Relaxed point defects in Zn2GaO2N (Cmc21)

Each is one defect in a periodic cell, named by the atoms that it adds and removes. Nearby atoms may have rearranged, and its site needn't be the most stable one. Unless it was free, the lattice is the bulk crystal's, which may come from another functional.

One interstitial N atom (Ga12N13O24Zn24, charge +1, atomic moments summing to 1.5 μB), loosely relaxed in r2SCAN:
73
Lattice="-9.6066 0 0 -4.8033 8.3852 0 0 0 -10.4587" pbc="T T T"
O -11.196 4.663 -10.025
O -8.014 4.662 -10.021
O -6.345 1.839 -9.886
O -3.262 1.838 -9.887
O -12.878 7.429 -9.892
O -6.335 7.433 -9.895
N -9.603 1.942 -9.768
N -4.799 4.713 -9.785
N -9.603 7.516 -9.776
Zn -11.448 4.897 -8.083
Zn -7.769 4.899 -8.079
Ga -9.606 1.701 -7.923
Zn -6.364 1.856 -7.87
Zn -3.254 1.857 -7.873
Ga -4.803 4.716 -7.902
Zn -12.885 7.433 -7.877
Zn -6.334 7.438 -7.88
Ga -9.608 7.568 -7.891
N -9.61 4.342 -7.679
O -8.042 0.928 -7.252
O -1.568 0.936 -7.256
O -6.371 3.785 -7.295
O -3.235 3.783 -7.295
O -11.173 6.654 -7.261
O -8.041 6.655 -7.258
N -4.808 0.928 -7.169
N -4.809 6.459 -7.173
N -9.595 3.322 -6.882
Ga -4.803 0.885 -5.286
Zn -6.366 3.748 -5.255
Zn -3.234 3.744 -5.253
Ga -4.803 6.452 -5.281
Zn -8.043 0.926 -5.215
Zn -1.557 0.93 -5.219
Zn -11.151 6.548 -5.242
Zn -8.057 6.548 -5.237
Ga -9.603 3.617 -4.975
O -6.353 1.836 -4.67
O -3.253 1.832 -4.668
O -12.87 7.394 -4.657
O -6.342 7.401 -4.66
O -11.144 4.629 -4.638
O -8.063 4.629 -4.632
N -4.799 4.697 -4.587
N -9.604 7.522 -4.569
N -9.603 1.829 -4.465
Ga -4.805 4.712 -2.701
Ga -9.609 7.529 -2.686
Zn -6.359 1.825 -2.647
Zn -3.257 1.823 -2.646
Ga -9.608 1.866 -2.586
Zn -11.177 4.638 -2.577
Zn -8.044 4.637 -2.575
Zn -12.87 7.415 -2.64
Zn -6.353 7.417 -2.642
O -6.334 3.744 -2.078
O -3.276 3.741 -2.081
O -11.145 6.564 -2.074
O -8.072 6.563 -2.074
O -8.048 0.936 -2.018
O -1.562 0.939 -2.017
N -4.809 0.877 -1.936
N -9.611 3.647 -1.941
N -4.809 6.447 -1.948
Ga -4.804 0.877 -0.052
Zn -6.31 3.727 -0.078
Zn -3.289 3.727 -0.08
Ga -4.802 6.457 -0.067
Zn -11.153 6.612 -0.077
Zn -8.054 6.61 -0.077
Zn -8.042 0.963 -0.02
Zn -1.559 0.968 -0.02
Ga -9.605 3.699 -0.043

One interstitial N atom (Ga12N13O24Zn24, charge +3), loosely relaxed in r2SCAN:
73
Lattice="-9.6066 0 0 -4.8033 8.3852 0 0 0 -10.4587" pbc="T T T"
O -11.145 4.625 -10.008
O -8.063 4.624 -10.011
O -6.346 1.831 -9.884
O -3.262 1.826 -9.887
N -9.604 1.926 -9.891
O -12.872 7.419 -9.865
O -6.338 7.424 -9.864
N -4.796 4.719 -9.751
N -9.602 7.514 -9.776
Zn -11.574 4.952 -8.168
Zn -7.622 4.96 -8.177
Ga -9.608 1.465 -8.125
Zn -6.337 1.854 -7.881
Zn -3.284 1.855 -7.888
Ga -4.799 4.71 -7.865
Zn -12.868 7.414 -7.853
Ga -9.609 7.566 -7.901
Zn -6.358 7.42 -7.849
N -9.604 4.326 -7.399
O -8.059 0.954 -7.297
O -1.553 0.964 -7.295
O -6.387 3.778 -7.289
O -3.213 3.775 -7.289
O -11.15 6.593 -7.27
O -8.067 6.587 -7.265
N -4.808 0.906 -7.16
N -4.811 6.463 -7.16
N -9.575 3.303 -6.93
Ga -4.805 0.888 -5.279
Ga -4.804 6.47 -5.267
Zn -8.04 0.967 -5.245
Zn -1.565 0.969 -5.241
Zn -6.356 3.755 -5.24
Zn -3.245 3.752 -5.238
Zn -11.161 6.574 -5.227
Zn -8.049 6.572 -5.217
O -6.357 1.848 -4.689
O -3.254 1.843 -4.688
O -12.873 7.438 -4.686
O -6.341 7.442 -4.684
O -11.174 4.664 -4.62
O -8.038 4.661 -4.617
N -4.8 4.716 -4.575
N -9.605 7.524 -4.568
N -9.605 1.873 -4.519
Ga -9.607 3.722 -4.44
Zn -6.346 1.825 -2.678
Zn -3.277 1.823 -2.679
Ga -4.805 4.719 -2.688
Zn -12.874 7.406 -2.677
Zn -6.348 7.406 -2.672
Ga -9.61 7.536 -2.687
Ga -9.612 1.777 -2.6
Zn -11.283 4.696 -2.518
Zn -7.941 4.695 -2.516
N -9.612 3.658 -2.11
O -11.152 6.585 -2.053
O -8.066 6.583 -2.054
O -8.039 0.928 -2.046
O -1.577 0.929 -2.045
O -6.316 3.733 -2.048
O -3.295 3.727 -2.048
N -4.811 0.88 -1.941
N -4.807 6.455 -1.938
Ga -9.605 3.677 -0.173
Zn -7.992 0.927 -0.064
Ga -4.805 0.874 -0.064
Zn -1.61 0.929 -0.066
Zn -6.28 3.705 -0.063
Zn -3.312 3.703 -0.061
Ga -4.8 6.459 -0.055
Zn -11.148 6.627 -0.073
Zn -8.056 6.628 -0.073

One interstitial N atom (Ga12N13O24Zn24, charge -1), loosely relaxed in r2SCAN:
73
Lattice="-9.6066 0 0 -4.8033 8.3852 0 0 0 -10.4587" pbc="T T T"
Zn -8.034 0.943 -10.37
O -6.289 1.877 -10.03
O -12.861 7.353 -10.03
O -3.245 1.844 -9.897
O -11.159 4.62 -9.89
O -8.07 4.647 -9.878
O -6.35 7.426 -9.866
N -9.617 1.947 -9.803
N -4.799 4.705 -9.751
N -9.589 7.525 -9.775
Zn -6.279 1.891 -7.975
Zn -12.852 7.333 -7.965
Zn -3.205 1.846 -7.865
Ga -9.547 1.902 -7.894
Zn -11.137 4.588 -7.867
Ga -4.794 4.721 -7.862
Ga -9.617 7.537 -7.883
Zn -8.059 4.633 -7.842
Zn -6.337 7.437 -7.835
N -7.941 0.93 -7.728
O -1.517 0.97 -7.27
O -6.334 3.78 -7.265
O -3.251 3.757 -7.272
O -11.1 6.472 -7.334
O -8.059 6.563 -7.283
N -4.756 0.915 -7.194
N -9.597 3.65 -7.149
N -4.794 6.461 -7.144
O -7.514 0.321 -6.45
Ga -4.889 0.91 -5.312
Zn -1.571 0.97 -5.26
Ga -9.635 3.688 -5.269
Ga -4.789 6.481 -5.251
Zn -11.261 6.65 -5.321
Zn -8.094 6.571 -5.266
Zn -6.379 3.754 -5.248
Zn -3.266 3.763 -5.247
Zn -8.092 0.964 -4.809
O -3.29 1.837 -4.684
O -11.171 4.67 -4.686
O -8.089 4.65 -4.66
O -6.368 7.433 -4.672
N -4.827 4.715 -4.56
N -9.656 7.534 -4.591
O -6.308 1.913 -4.511
N -9.689 1.968 -4.476
O -12.919 7.319 -4.41
Zn -3.274 1.857 -2.679
Zn -11.184 4.667 -2.675
Ga -4.835 4.731 -2.682
Ga -9.636 7.527 -2.705
Zn -6.389 7.452 -2.651
Ga -9.658 1.964 -2.588
Zn -8.081 4.657 -2.643
Zn -6.351 1.867 -2.511
Zn -12.893 7.405 -2.442
O -3.283 3.776 -2.06
O -8.094 6.572 -2.062
O -8.1 0.992 -2.014
O -1.58 0.974 -2.025
O -6.378 3.801 -2.036
O -11.135 6.557 -2.026
N -4.781 0.866 -1.948
N -9.638 3.725 -1.924
N -4.898 6.448 -1.912
Ga -4.765 0.868 -0.071
Zn -1.541 0.956 0
Ga -9.61 3.685 -0.042
Zn -6.358 3.793 -0.026
Zn -3.258 3.758 -0.033
Ga -4.842 6.433 -0.041
Zn -11.111 6.53 -0.012
Zn -8.054 6.559 -0.03

One interstitial N atom (Ga12N13O24Zn24, charge -3), loosely relaxed in r2SCAN:
73
Lattice="-9.6066 0 0 -4.8033 8.3852 0 0 0 -10.4587" pbc="T T T"
Zn -7.992 6.615 -10.455
Zn -6.256 3.754 -10.435
Ga -4.755 6.468 -10.449
Zn -1.555 1.186 -10.272
Zn -3.087 3.625 -10.127
O -10.949 4.797 -10.006
O -6.248 1.844 -9.88
O -7.951 4.693 -9.899
O -12.809 7.415 -9.875
O -6.283 7.483 -9.863
N -9.33 1.936 -9.841
N -9.553 7.568 -9.783
N -4.706 4.714 -9.721
N -2.038 2.574 -8.782
Ga -9.881 2.011 -7.971
Zn -6.406 1.83 -7.859
Zn -11.253 4.414 -7.901
Zn -8.07 4.642 -7.886
Ga -9.637 7.516 -7.899
Ga -4.79 4.732 -7.821
Zn -12.885 7.459 -7.844
Zn -6.365 7.469 -7.844
Zn -3.28 1.834 -7.647
O -8.11 0.984 -7.316
O -6.362 3.766 -7.287
O -11.172 6.523 -7.334
O -8.078 6.567 -7.295
N -4.847 0.868 -7.126
N -9.547 3.715 -7.106
N -4.833 6.488 -7.147
O -1.421 0.787 -6.962
O -3.399 3.911 -6.923
Zn -8.123 0.958 -5.346
Ga -9.591 3.67 -5.255
Zn -6.362 3.765 -5.281
Zn -11.193 6.473 -5.338
Zn -8.035 6.54 -5.279
Ga -4.841 6.464 -5.269
Ga -4.824 0.854 -5.233
Zn -1.551 0.963 -5.049
Zn -3.285 3.752 -4.998
O -6.39 1.842 -4.731
O -12.881 7.413 -4.683
O -11.123 4.625 -4.597
O -8.049 4.646 -4.625
N -9.637 7.44 -4.634
O -6.37 7.384 -4.574
O -3.313 1.793 -4.548
N -9.564 1.947 -4.491
N -4.894 4.754 -4.482
Ga -9.663 7.439 -2.756
Zn -6.437 1.874 -2.727
Zn -12.88 7.409 -2.661
Ga -9.586 1.924 -2.612
Zn -8.026 4.656 -2.622
Ga -4.811 4.743 -2.606
Zn -6.354 7.454 -2.553
Zn -11.147 4.593 -2.549
Zn -3.307 1.82 -2.405
O -3.265 3.821 -2.168
N -5.015 0.768 -2.108
O -8.057 0.921 -2.072
O -1.481 0.951 -2.09
O -11.185 6.526 -2.08
O -6.342 3.75 -2.003
O -8.092 6.572 -2.039
N -9.547 3.68 -1.931
N -4.81 6.479 -1.874
O -3.339 1.803 -0.38
Ga -4.851 0.832 -0.215
Zn -7.917 0.916 -0.056
Zn -11.092 6.613 -0.06
Ga -9.512 3.686 -0.035

One interstitial N atom (Ga12N13O24Zn24, charge +2, atomic moments summing to 0.8 μB), loosely relaxed in r2SCAN:
73
Lattice="-9.6066 0 0 -4.8033 8.3852 0 0 0 -10.4587" pbc="T T T"
O -11.175 4.648 -10.003
O -8.029 4.646 -10.009
O -6.345 1.835 -9.885
O -3.261 1.832 -9.886
O -12.87 7.421 -9.879
O -6.342 7.427 -9.879
N -9.602 1.931 -9.794
N -4.796 4.712 -9.766
N -9.601 7.506 -9.784
Zn -7.677 4.95 -8.142
Zn -11.537 4.955 -8.137
Ga -9.6 1.634 -7.975
Zn -6.345 1.857 -7.877
Zn -3.268 1.858 -7.879
Ga -4.803 4.716 -7.884
Zn -12.882 7.451 -7.867
Zn -6.34 7.455 -7.866
Ga -9.607 7.566 -7.905
N -9.611 4.354 -7.614
O -6.384 3.786 -7.291
O -3.22 3.784 -7.292
O -11.166 6.63 -7.266
O -8.049 6.62 -7.265
N -4.805 0.913 -7.164
O -8.04 0.956 -7.247
O -1.561 0.966 -7.249
N -4.809 6.466 -7.168
N -9.598 3.38 -6.923
Ga -4.804 0.881 -5.279
Ga -4.805 6.456 -5.273
Zn -8.034 0.923 -5.2
Zn -1.569 0.924 -5.2
Zn -6.353 3.739 -5.244
Zn -3.25 3.736 -5.242
Zn -11.158 6.556 -5.23
Zn -8.054 6.55 -5.225
Ga -9.611 3.635 -4.874
O -6.352 1.834 -4.667
O -3.257 1.83 -4.664
O -11.155 4.629 -4.651
O -8.062 4.623 -4.65
O -12.871 7.399 -4.656
O -6.346 7.403 -4.659
N -4.801 4.703 -4.579
N -9.605 7.516 -4.573
N -9.605 1.832 -4.483
Ga -4.804 4.717 -2.692
Ga -9.609 7.528 -2.691
Zn -6.354 1.825 -2.642
Zn -3.264 1.825 -2.639
Ga -9.609 1.855 -2.592
Zn -11.199 4.647 -2.57
Zn -8.023 4.641 -2.569
Zn -12.877 7.414 -2.635
Zn -6.348 7.415 -2.636
O -6.331 3.745 -2.07
O -3.277 3.742 -2.069
O -11.148 6.563 -2.081
O -8.07 6.558 -2.084
O -8.049 0.937 -2.026
O -1.562 0.94 -2.026
N -9.613 3.653 -1.97
N -4.81 0.871 -1.934
N -4.81 6.448 -1.933
Ga -4.803 0.872 -0.052
Ga -9.602 3.678 -0.077
Zn -6.293 3.717 -0.08
Zn -3.295 3.716 -0.077
Ga -4.803 6.457 -0.051
Zn -11.15 6.615 -0.1
Zn -8.054 6.614 -0.103
Zn -8.028 0.95 -0.038
Zn -1.571 0.954 -0.039

One interstitial N atom (Ga12N13O24Zn24, charge -2, atomic moments summing to 0.8 μB), loosely relaxed in r2SCAN:
73
Lattice="-9.6066 0 0 -4.8033 8.3852 0 0 0 -10.4587" pbc="T T T"
Zn -1.488 1.057 -10.417
Zn -6.265 3.758 -10.441
Zn -8.009 6.583 -10.449
Zn -3.101 3.671 -10.24
O -10.962 4.822 -9.987
O -6.267 1.841 -9.881
O -7.97 4.66 -9.885
O -12.824 7.43 -9.873
O -6.292 7.454 -9.862
N -9.424 1.924 -9.838
N -9.553 7.562 -9.771
N -4.714 4.709 -9.726
N -2.103 2.658 -8.776
Ga -9.889 2 -7.961
Zn -6.423 1.831 -7.851
Zn -11.234 4.543 -7.914
Zn -8.076 4.622 -7.868
Ga -9.636 7.514 -7.89
Ga -4.789 4.726 -7.831
Zn -6.371 7.435 -7.835
Zn -12.897 7.468 -7.845
Zn -3.313 1.809 -7.664
O -8.14 0.997 -7.323
O -6.357 3.764 -7.277
O -11.18 6.549 -7.304
O -8.089 6.549 -7.288
N -4.865 0.867 -7.118
N -9.602 3.714 -7.126
N -4.826 6.476 -7.141
O -1.487 0.804 -7.014
O -3.344 3.889 -6.986
Zn -8.109 0.963 -5.34
Ga -9.604 3.672 -5.262
Zn -6.35 3.765 -5.264
Zn -11.187 6.5 -5.295
Zn -8.037 6.534 -5.272
Ga -4.823 6.454 -5.261
Ga -4.819 0.863 -5.221
Zn -1.547 0.944 -5.078
Zn -3.261 3.74 -5.043
O -6.386 1.843 -4.716
O -12.881 7.425 -4.674
O -11.128 4.631 -4.593
O -8.053 4.633 -4.637
O -6.36 7.375 -4.587
N -9.621 7.456 -4.614
O -3.297 1.799 -4.547
N -9.574 1.942 -4.514
N -4.851 4.734 -4.483
Zn -6.418 1.876 -2.708
Zn -12.874 7.425 -2.652
Ga -9.639 7.464 -2.737
Ga -9.577 1.93 -2.637
Zn -11.146 4.611 -2.557
Zn -8.03 4.652 -2.624
Ga -4.789 4.729 -2.603
Zn -6.347 7.422 -2.571
Zn -3.279 1.819 -2.4
N -4.973 0.799 -2.072
O -8.051 0.94 -2.062
O -1.463 0.933 -2.098
O -3.251 3.814 -2.052
O -11.172 6.547 -2.081
O -6.337 3.759 -2.006
O -8.084 6.567 -2.032
N -9.557 3.677 -1.93
N -4.795 6.472 -1.882
O -3.253 1.741 -0.291
Ga -4.836 0.835 -0.18
Zn -11.102 6.641 -0.068
Zn -7.949 0.936 -0.047
Ga -9.538 3.698 -0.038
Ga -4.755 6.459 0.001

One interstitial Zn atom (Ga12N12O24Zn25, charge +2), relaxed in r2SCAN:
73
Lattice="-9.6066 0 0 -4.8033 8.3852 0 0 0 -10.4587" pbc="T T T"
Zn -6.355 3.706 -10.445
Zn -3.246 3.705 -10.444
O -11.087 4.604 -10.005
O -8.128 4.6 -9.998
O -6.337 1.766 -9.872
O -3.268 1.763 -9.873
O -12.877 7.402 -9.868
O -6.336 7.404 -9.87
N -9.604 1.89 -9.829
N -4.8 4.675 -9.761
N -9.606 7.348 -9.713
Zn -9.614 5.323 -8.881
Ga -9.609 1.976 -7.952
Zn -6.369 1.822 -7.868
Zn -3.243 1.82 -7.871
Ga -4.802 4.723 -7.885
Zn -12.896 7.47 -7.859
Zn -6.325 7.47 -7.858
Ga -9.609 7.62 -7.796
Zn -7.841 4.636 -7.362
O -8.09 1.014 -7.298
O -1.52 1.015 -7.297
Zn -11.379 4.642 -7.339
O -8.06 6.589 -7.255
O -6.249 3.695 -7.183
O -3.36 3.687 -7.182
N -9.611 3.79 -7.242
N -4.807 6.459 -7.151
O -11.157 6.595 -7.246
N -4.806 0.938 -7.118
Zn -8.036 0.947 -5.272
Zn -1.563 0.95 -5.272
Ga -9.603 3.665 -5.262
Ga -4.802 6.456 -5.261
Ga -4.802 0.883 -5.23
Zn -11.181 6.598 -5.176
Zn -8.023 6.592 -5.181
Zn -6.28 3.685 -5.126
Zn -3.319 3.679 -5.121
O -11.171 4.626 -4.76
O -8.038 4.625 -4.757
O -12.884 7.433 -4.654
O -6.326 7.437 -4.657
O -6.348 1.797 -4.596
O -3.257 1.792 -4.594
N -9.602 1.907 -4.637
N -9.6 7.509 -4.557
N -4.798 4.737 -4.485
Ga -9.607 1.87 -2.751
Zn -11.2 4.615 -2.681
Zn -8.017 4.615 -2.681
Ga -9.606 7.493 -2.68
Zn -6.353 1.806 -2.565
Zn -3.261 1.804 -2.563
Ga -4.804 4.711 -2.602
Zn -12.891 7.422 -2.638
Zn -6.329 7.424 -2.638
O -8.081 0.946 -2.059
O -1.527 0.95 -2.06
N -9.609 3.646 -2.113
O -11.159 6.532 -2.104
O -8.054 6.53 -2.102
O -6.349 3.737 -2.016
O -3.259 3.733 -2.018
N -4.808 0.813 -1.883
N -4.807 6.458 -1.901
Ga -9.605 3.524 -0.269
Zn -11.253 6.572 -0.135
Zn -7.958 6.568 -0.132
Ga -4.803 0.792 -0.009
Zn -8.053 0.918 -0.041
Zn -1.546 0.918 -0.043
Ga -4.802 6.429 -0.027

One interstitial Ga atom (Ga13N12O24Zn24, charge +3), loosely relaxed in r2SCAN:
73
Lattice="-9.6066 0 0 -4.8033 8.3852 0 0 0 -10.4587" pbc="T T T"
Ga -9.59 3.528 -10.367
O -6.307 1.738 -9.921
O -3.292 1.741 -9.921
O -11.131 4.58 -9.873
N -9.606 7.288 -9.924
O -8.051 4.557 -9.848
Zn -7.795 6.486 -9.798
O -12.984 7.484 -9.758
O -6.236 7.483 -9.766
N -9.604 1.826 -9.713
N -4.789 4.703 -9.747
Zn -11.419 6.501 -9.743
Zn -6.371 1.824 -7.899
Zn -3.236 1.821 -7.899
Ga -4.8 4.714 -7.857
Ga -9.6 7.477 -7.862
Ga -9.606 1.891 -7.822
Zn -11.195 4.529 -7.756
Zn -8.013 4.529 -7.757
Zn -12.975 7.517 -7.691
Zn -6.261 7.509 -7.7
O -11.19 6.53 -7.422
O -8.026 6.525 -7.408
N -4.805 0.855 -7.284
O -6.312 3.715 -7.264
O -3.286 3.712 -7.27
O -8.055 1.002 -7.174
O -1.549 0.999 -7.177
N -9.606 3.651 -7.152
N -4.811 6.423 -7.056
Ga -4.801 0.917 -5.393
Ga -9.603 3.689 -5.276
Zn -6.307 3.74 -5.252
Zn -3.292 3.736 -5.255
Zn -11.219 6.557 -5.301
Zn -7.991 6.553 -5.299
Ga -4.805 6.459 -5.172
Zn -8.06 0.991 -5.141
Zn -1.536 0.988 -5.145
N -9.604 7.513 -4.774
O -6.317 1.832 -4.673
O -3.284 1.827 -4.677
O -11.168 4.646 -4.727
O -8.042 4.644 -4.716
O -12.861 7.439 -4.589
O -6.354 7.44 -4.585
N -9.603 1.998 -4.459
N -4.797 4.707 -4.491
Ga -9.607 7.665 -2.939
Zn -11.286 4.578 -2.777
Zn -7.932 4.584 -2.763
Zn -6.349 1.87 -2.655
Zn -3.267 1.869 -2.661
Ga -9.611 2.017 -2.591
Ga -4.803 4.74 -2.618
Zn -12.865 7.477 -2.563
Zn -6.368 7.473 -2.557
O -11.033 6.546 -2.143
O -8.197 6.538 -2.112
N -4.806 0.878 -1.997
O -8.077 1.044 -2.015
O -1.536 1.044 -2.015
O -6.334 3.763 -2.008
O -3.271 3.758 -2.012
N -4.811 6.497 -1.891
N -9.608 3.934 -1.813
Ga -9.64 5.89 -1.025
Ga -4.798 0.774 -0.124
Zn -8.036 0.948 -0.015
Zn -1.561 0.949 -0.016
Zn -6.295 3.677 -0.003
Zn -3.282 3.681 -0.006
Ga -4.802 6.442 -0.015

One interstitial Ga atom (Ga13N12O24Zn24, charge +1), loosely relaxed in r2SCAN:
73
Lattice="-9.6066 0 0 -4.8033 8.3852 0 0 0 -10.4587" pbc="T T T"
Zn -6.343 3.757 -10.456
Zn -11.16 6.563 -10.453
Zn -8.067 0.967 -10.442
O -6.34 1.833 -9.896
O -11.175 4.542 -9.937
O -8.053 4.634 -9.882
O -12.877 7.437 -9.882
O -6.357 7.399 -9.877
N -9.602 7.544 -9.785
N -9.732 1.931 -9.742
N -4.793 4.716 -9.745
Ga -2.072 2.611 -9.16
Zn -6.275 1.867 -7.872
Zn -8.036 4.651 -7.854
Zn -12.841 7.427 -7.858
Ga -9.574 7.56 -7.896
Ga -9.539 1.881 -7.773
Ga -4.78 4.733 -7.846
Zn -6.359 7.441 -7.844
Zn -11.16 4.684 -7.675
O -7.979 0.961 -7.297
Zn -3.186 1.892 -7.273
O -6.334 3.769 -7.294
O -11.116 6.59 -7.284
O -8.062 6.563 -7.297
N -9.567 3.672 -7.159
N -4.796 6.496 -7.191
N -4.796 0.879 -7.097
O -1.401 0.872 -7.081
O -3.289 3.93 -7.015
Zn -8.018 0.927 -5.264
Ga -9.576 3.673 -5.267
Zn -6.365 3.74 -5.278
Zn -11.172 6.548 -5.253
Zn -8.061 6.537 -5.277
Ga -4.812 6.471 -5.314
Ga -4.839 0.84 -5.202
Zn -1.497 0.917 -5.076
Zn -3.261 3.805 -5.03
O -3.258 1.818 -4.676
O -8.051 4.634 -4.662
O -6.361 7.378 -4.661
O -6.355 1.843 -4.649
N -9.531 1.93 -4.564
O -11.103 4.641 -4.647
N -4.88 4.753 -4.557
O -12.878 7.409 -4.648
N -9.61 7.464 -4.552
Ga -9.557 1.927 -2.699
Zn -8.044 4.64 -2.662
Ga -4.885 4.766 -2.704
Zn -6.374 7.352 -2.68
Ga -9.639 7.472 -2.677
Zn -3.281 1.807 -2.596
Zn -6.404 1.856 -2.638
Zn -11.115 4.653 -2.643
Zn -12.873 7.423 -2.623
O -3.279 3.804 -2.253
O -1.501 0.919 -2.222
N -4.882 0.839 -2.02
O -8.082 0.952 -1.994
N -9.585 3.66 -1.956
O -6.356 3.763 -2.012
O -11.171 6.534 -2.01
O -8.083 6.542 -2.037
N -4.816 6.471 -1.902
Zn -1.44 0.733 -0.296
Zn -3.416 3.927 -0.343
Ga -4.825 0.867 -0.141
O -3.173 1.871 -0.112
Ga -9.526 3.691 -0.1
Zn -8.075 6.55 -0.027
Ga -4.806 6.458 -0.02

One interstitial Ga atom (Ga13N12O24Zn24, charge +2, atomic moments summing to 0.8 μB), loosely relaxed in r2SCAN:
73
Lattice="-9.6066 0 0 -4.8033 8.3852 0 0 0 -10.4587" pbc="T T T"
Zn -11.184 6.568 -10.454
Zn -8.09 0.959 -10.45
O -3.197 1.884 -10.267
O -6.374 1.833 -9.898
O -11.194 4.506 -9.901
O -8.057 4.637 -9.885
O -12.897 7.438 -9.883
O -6.362 7.402 -9.883
N -4.814 4.714 -9.777
N -9.62 7.524 -9.777
N -9.768 1.962 -9.728
Ga -1.967 2.693 -9.075
Zn -6.291 1.868 -7.883
Zn -8.013 4.659 -7.863
Ga -4.787 4.726 -7.889
Zn -12.847 7.42 -7.865
Zn -6.347 7.415 -7.858
Ga -9.578 7.545 -7.893
Ga -9.479 1.883 -7.767
Zn -11.086 4.763 -7.659
O -7.973 0.943 -7.273
O -6.322 3.762 -7.297
O -8.059 6.567 -7.289
O -1.44 0.919 -7.192
Zn -3.222 1.823 -7.192
N -9.553 3.673 -7.164
O -3.231 3.834 -7.196
N -4.787 6.473 -7.191
O -11.125 6.617 -7.244
N -4.836 0.86 -7.097
Ga -9.566 3.672 -5.263
Zn -6.36 3.733 -5.279
Zn -8.064 6.541 -5.266
Ga -4.8 6.464 -5.313
Ga -4.868 0.825 -5.197
Zn -8.013 0.925 -5.23
Zn -11.17 6.567 -5.208
Zn -1.488 0.907 -5.122
Zn -3.241 3.801 -5.11
O -3.256 1.816 -4.746
O -11.111 4.635 -4.683
O -8.044 4.634 -4.674
O -6.35 7.386 -4.681
O -6.355 1.841 -4.627
N -9.55 1.923 -4.574
N -4.843 4.729 -4.591
O -12.881 7.411 -4.637
N -9.602 7.471 -4.514
Zn -3.281 1.813 -2.668
Ga -9.575 1.929 -2.701
Zn -8.039 4.648 -2.671
Zn -11.126 4.661 -2.668
Ga -4.867 4.756 -2.729
Zn -6.372 7.366 -2.689
Zn -6.389 1.849 -2.614
Zn -12.873 7.427 -2.615
Ga -9.623 7.489 -2.636
O -1.531 0.943 -2.193
O -3.271 3.776 -2.244
N -4.836 0.869 -1.97
O -8.092 0.963 -1.99
N -9.592 3.672 -1.974
O -6.351 3.766 -2.043
O -11.168 6.537 -2.001
O -8.071 6.545 -2.035
N -4.819 6.465 -1.926
Zn -1.48 0.75 -0.272
Zn -3.447 3.884 -0.345
Ga -4.835 0.87 -0.089
Ga -9.52 3.708 -0.123
Zn -6.359 3.755 -0.034
Ga -4.821 6.456 -0.044
Zn -8.078 6.554 -0.032

O in place of one Zn atom (Ga12N12O25Zn23, charge +2), loosely relaxed in r2SCAN:
72
Lattice="-9.6066 0 0 -4.8033 8.3852 0 0 0 -10.4587" pbc="T T T"
Zn -11.205 6.641 -10.452
O -8.322 1.17 -10.341
N -9.231 1.767 -9.883
O -3.228 1.835 -9.879
O -11.143 4.598 -9.882
O -8.053 4.621 -9.883
O -6.323 7.445 -9.87
O -6.258 1.924 -9.785
N -4.807 4.709 -9.755
O -12.899 7.311 -9.787
N -9.597 7.505 -9.76
Zn -3.275 1.846 -7.852
Ga -4.802 4.71 -7.862
Ga -9.607 7.502 -7.869
Zn -6.329 1.844 -7.825
Zn -11.183 4.644 -7.848
Zn -8.015 4.641 -7.839
Zn -12.849 7.394 -7.83
Zn -6.35 7.388 -7.838
Ga -9.568 1.863 -7.478
O -1.542 0.945 -7.319
O -3.252 3.747 -7.273
O -8.06 6.542 -7.274
O -8.02 0.927 -7.214
N -9.6 3.682 -7.21
O -6.343 3.76 -7.246
O -11.132 6.537 -7.247
N -4.79 0.86 -7.144
N -4.803 6.456 -7.14
Ga -4.802 0.862 -5.258
Ga -9.607 3.711 -5.272
Ga -4.792 6.448 -5.257
Zn -1.602 0.92 -5.207
Zn -6.332 3.739 -5.227
Zn -3.256 3.745 -5.249
Zn -11.155 6.562 -5.225
Zn -8.058 6.552 -5.247
Zn -7.997 0.916 -5.115
O -11.146 4.63 -4.669
O -8.062 4.624 -4.672
O -6.345 7.412 -4.654
O -6.319 1.836 -4.634
O -3.262 1.83 -4.65
N -9.625 1.924 -4.641
O -12.869 7.392 -4.619
N -4.792 4.705 -4.537
N -9.596 7.505 -4.522
Ga -9.601 1.911 -2.736
Zn -8.011 4.638 -2.67
Zn -11.201 4.663 -2.663
Ga -4.794 4.719 -2.659
Zn -6.351 7.391 -2.653
Zn -6.348 1.834 -2.592
Zn -3.288 1.863 -2.647
Zn -12.865 7.439 -2.577
Ga -9.608 7.514 -2.638
O -8.069 0.978 -2.242
O -1.525 0.974 -2.067
N -9.611 3.667 -1.991
O -6.34 3.766 -2.037
O -3.25 3.759 -2.033
O -11.141 6.545 -2.006
O -8.061 6.535 -2.023
N -4.79 0.874 -1.901
N -4.811 6.458 -1.918
Zn -1.826 0.784 -0.178
Ga -9.599 3.974 -0.185
Ga -4.858 0.877 -0.021
Zn -6.324 3.734 -0.041
Zn -3.274 3.756 -0.027
Ga -4.792 6.451 -0.042
Zn -8.05 6.571 -0.016
